Relaxed surfaces of Sc2Ti3Ge3 (P63/mcm)

Miller indices refer to the conventional cell with roughly a = 7.7 Å, c = 5.5 Å. A slab's termination, or an adsorbate's site, needn't be the most stable one. Unless it was free, the lattice is the bulk crystal's, which may come from another functional.

A (10-12) slab (30 Ge, 20 Sc and 30 Ti atoms), relaxed in r2SCAN:
80
Lattice="7.6718 0 0 0 14.3895 0 0 0 27.0431" pbc="T T F"
Ge 1.344 4.791 7.469
Ge 2.492 11.986 7.469
Sc 0.008 7.056 7.805
Sc 3.828 14.25 7.805
Ge 4.721 2.536 8.329
Ge 6.787 9.73 8.329
Ti 6.926 3.847 8.486
Sc 3.84 5.124 8.533
Ti 4.582 11.042 8.486
Sc 7.668 12.319 8.533
Ti 1.887 2.72 8.744
Ti 1.949 9.915 8.744
Ge 1.472 0.221 9.301
Ge 2.364 7.416 9.301
Ti 6.718 1.174 9.354
Ti 4.789 8.369 9.354
Ge 6.149 6.029 9.826
Ge 5.358 13.224 9.826
Ti 0.917 5.195 10.402
Ti 2.919 12.39 10.402
Sc 3.827 1.067 10.506
Sc 0.009 8.261 10.506
Ge 2.982 3.725 10.955
Ge 0.854 10.919 10.955
Ti 5.772 3.723 11.07
Ti 5.735 10.918 11.07
Sc 3.847 6.28 11.342
Sc 7.661 13.475 11.342
Ti 0.911 2.236 11.544
Ti 2.925 9.431 11.544
Ge 6.186 1.359 12.008
Ge 5.322 8.554 12.008
Ge 1.464 7.098 12.524
Ge 2.372 14.293 12.524
Ti 6.717 6.279 12.909
Ti 4.791 13.474 12.909
Sc 3.795 2.198 13.096
Sc 0.041 9.393 13.096
Ti 1.899 4.767 13.522
Ge 4.731 4.767 13.522
Ti 1.937 11.962 13.522
Ge 6.776 11.962 13.522
Sc 0.041 0.142 13.947
Sc 3.795 7.336 13.947
Ti 6.717 3.256 14.134
Ti 4.791 10.451 14.134
Ge 1.464 2.437 14.519
Ge 2.372 9.632 14.519
Ge 5.322 0.981 15.035
Ge 6.186 8.176 15.035
Ti 2.925 0.104 15.499
Ti 0.911 7.299 15.499
Sc 3.847 3.255 15.701
Sc 7.661 10.45 15.701
Ti 5.772 5.812 15.973
Ti 5.735 13.006 15.973
Ge 2.982 5.81 16.088
Ge 0.854 13.005 16.088
Sc 0.009 1.274 16.537
Sc 3.827 8.468 16.537
Ti 0.917 4.34 16.641
Ti 2.919 11.535 16.641
Ge 6.149 3.506 17.217
Ge 5.358 10.701 17.217
Ti 4.789 1.166 17.689
Ge 2.364 2.119 17.742
Ti 6.718 8.361 17.689
Ge 1.472 9.314 17.742
Ti 1.887 6.815 18.299
Ti 1.949 14.01 18.299
Sc 3.84 4.411 18.51
Sc 7.668 11.606 18.51
Ti 6.926 5.687 18.557
Ti 4.582 12.882 18.557
Ge 4.721 6.999 18.714
Ge 6.787 14.194 18.714
Sc 0.008 2.479 19.238
Sc 3.828 9.674 19.238
Ge 1.344 4.744 19.574
Ge 2.492 11.939 19.574

A (0001) slab (24 Ge, 16 Sc and 24 Ti atoms), relaxed in r2SCAN:
64
Lattice="7.6718 0 0 0 13.2879 0 0 0 25.9435" pbc="T T F"
Sc 0.07 8.879 7.286
Sc 3.906 11.053 7.286
Ge 5.377 9.251 8.567
Ge 1.541 10.681 8.567
Ge 0.927 6.718 8.702
Ge 4.763 13.214 8.702
Ge 1.419 2.472 8.798
Ge 5.255 4.172 8.798
Ti 2.95 8.313 9.073
Ti 6.786 11.619 9.073
Ti 6.811 1.456 9.174
Ti 2.975 5.188 9.174
Ti 5.497 6.696 9.234
Ti 1.661 13.236 9.234
Sc 3.831 2.172 9.919
Sc 7.667 4.472 9.919
Sc 7.665 8.886 10.173
Sc 3.829 11.046 10.173
Ge 6.18 2.583 11.534
Ge 2.345 4.061 11.534
Ti 5.784 0.004 11.623
Ti 0.927 1.626 11.639
Ti 4.763 5.018 11.639
Ti 1.948 6.64 11.623
Ge 6.789 6.648 11.607
Ge 2.36 9.192 11.626
Ge 6.196 10.74 11.626
Ge 2.953 13.284 11.607
Ti 4.771 8.264 11.7
Ti 0.935 11.667 11.7
Sc 3.844 2.218 12.914
Sc 0.008 4.426 12.914
Sc 7.664 8.862 13.029
Sc 3.828 11.07 13.029
Ti 6.737 1.62 14.243
Ti 2.901 5.024 14.243
Ge 4.718 0.004 14.336
Ge 1.476 2.548 14.318
Ge 5.312 4.096 14.318
Ge 0.883 6.64 14.336
Ti 5.724 6.648 14.32
Ti 2.909 8.27 14.305
Ti 6.745 11.662 14.305
Ti 1.888 13.284 14.32
Ge 5.327 9.227 14.409
Ge 1.491 10.705 14.409
Sc 3.843 2.242 15.77
Sc 0.007 4.402 15.77
Sc 0.005 8.816 16.025
Sc 3.841 11.116 16.025
Ti 6.011 0.052 16.71
Ti 2.175 6.592 16.71
Ti 4.697 8.1 16.77
Ti 0.861 11.832 16.77
Ti 0.886 1.669 16.871
Ti 4.722 4.975 16.871
Ge 2.417 9.116 17.146
Ge 6.253 10.816 17.146
Ge 2.909 0.074 17.242
Ge 6.745 6.57 17.242
Ge 6.131 2.607 17.377
Ge 2.295 4.037 17.377
Sc 3.765 2.235 18.658
Sc 7.601 4.409 18.658

A (10-11) slab (18 Ge, 12 Sc and 18 Ti atoms), relaxed in r2SCAN:
48
Lattice="7.6718 0 0 3.8359 8.639 0 0 0 28.7563" pbc="T T F"
Ge 2.188 0.612 8.499
Sc 11.164 8.333 8.551
Ge 2.707 5.846 8.747
Ti 8.171 7.71 8.771
Sc 3.522 3.037 9.196
Ti 5.919 6.617 9.35
Ge 5.478 1.287 9.718
Ti 8.415 5.431 10.32
Sc 8.056 1.916 10.429
Ge 6.168 4.142 10.482
Ti 3.325 0.421 10.99
Sc 3.838 5.373 11.313
Ge 4.733 7.996 11.307
Ti 9.723 8.02 11.391
Ge 2.464 2.994 11.753
Ti 4.917 2.362 12.223
Ti 6.731 6.686 12.34
Sc 7.681 3.648 12.842
Ge 9.197 5.976 12.851
Ge 6.865 1.067 13.323
Ti 1.952 1.077 13.425
Ge 5.29 4.764 13.707
Sc 3.854 7.072 13.736
Ti 8.579 8.496 14.238
Ti 2.929 4.041 14.519
Sc 7.653 5.465 15.02
Ge 6.218 7.773 15.049
Ti 5.72 2.821 15.331
Ge 8.479 2.831 15.433
Sc 7.662 0.25 15.914
Ge 9.983 6.561 15.905
Ti 4.777 5.851 16.416
Ti 2.755 1.536 16.533
Ge 5.208 0.904 17.004
Ge 6.775 4.541 17.45
Ti 9.456 4.517 17.366
Sc 7.669 7.164 17.443
Ti 4.347 3.477 17.767
Sc 7.288 1.982 18.327
Ge 5.34 8.395 18.274
Ti 10.765 7.105 18.436
Ge 2.194 2.611 19.038
Ti 5.589 5.92 19.406
Sc 4.15 0.861 19.56
Ti 3.336 4.827 19.986
Ge 8.801 6.691 20.009
Sc 8.015 4.204 20.205
Ge 5.484 3.286 20.257

A (11-22) slab (30 Ge, 20 Sc and 30 Ti atoms), relaxed in r2SCAN with the first 22 atoms held:
80
Lattice="9.4523 0 0 0 13.2879 0 0 0 25.0415" pbc="T T F"
Ti 1.684 5.01 10.849
Ti 1.684 8.278 10.849
Ge 6.383 6.644 10.869
Ge 0.181 0 11.932
Ti 4.879 1.634 11.951
Ti 4.879 11.654 11.951
Ge 9.183 4.11 12.255
Ge 9.183 9.178 12.255
Sc 1.725 2.215 12.521
Sc 6.451 4.429 12.521
Ti 4.063 6.644 12.539
Ti 8.84 6.644 12.502
Sc 6.451 8.859 12.521
Sc 1.725 11.073 12.521
Ge 3.719 4.11 12.786
Ge 3.719 9.178 12.786
Ge 3.27 0 13.11
Ti 8.023 1.634 13.09
Ti 8.023 11.654 13.09
Ti 1.766 5.01 14.192
Ge 6.52 6.644 14.172
Ti 1.766 8.278 14.192
Ge 6.296 0 7.54
Sc 7.793 2.227 7.755
Ge 5.843 4.101 7.757
Sc 3.105 4.367 7.841
Sc 3.105 8.921 7.841
Ge 5.843 9.187 7.757
Sc 7.793 11.061 7.755
Ti 1.928 1.513 7.887
Ti 1.928 11.775 7.887
Ge 0.464 4.052 8.191
Ge 0.464 9.236 8.191
Ti 5.848 6.644 8.277
Ge 9.372 0 8.506
Ti 4.773 1.653 8.698
Ti 0.613 6.644 8.704
Ti 4.773 11.635 8.698
Ge 3.237 6.644 9.434
Ti 7.967 4.955 9.716
Ti 7.967 8.332 9.716
Ge 2.837 2.607 10.073
Ge 2.837 10.681 10.073
Ti 7.096 0 10.25
Sc 0.055 2.184 10.22
Sc 0.055 11.104 10.22
Ti 2.515 0 10.275
Sc 4.785 4.501 10.269
Sc 4.785 8.787 10.269
Ge 6.799 2.555 10.48
Ge 6.799 10.733 10.48
Ge 6.104 2.555 14.561
Ge 6.104 10.733 14.561
Ti 0.935 0 14.767
Ti 5.806 0 14.792
Sc 3.395 2.184 14.822
Sc 8.117 4.501 14.772
Sc 8.117 8.787 14.772
Sc 3.395 11.104 14.822
Ge 0.613 2.607 14.968
Ge 0.613 10.681 14.968
Ti 4.935 4.955 15.326
Ti 4.935 8.332 15.326
Ge 0.213 6.644 15.608
Ti 8.13 1.653 16.343
Ti 2.837 6.644 16.338
Ti 8.13 11.635 16.343
Ge 3.531 0 16.536
Ti 7.055 6.644 16.765
Ge 2.986 4.052 16.85
Ge 2.986 9.236 16.85
Ti 1.522 1.513 17.154
Sc 0.346 4.367 17.2
Sc 0.346 8.921 17.2
Ti 1.522 11.775 17.154
Sc 5.11 2.227 17.287
Ge 7.06 4.101 17.285
Ge 7.06 9.187 17.285
Sc 5.11 11.061 17.287
Ge 6.607 0 17.501
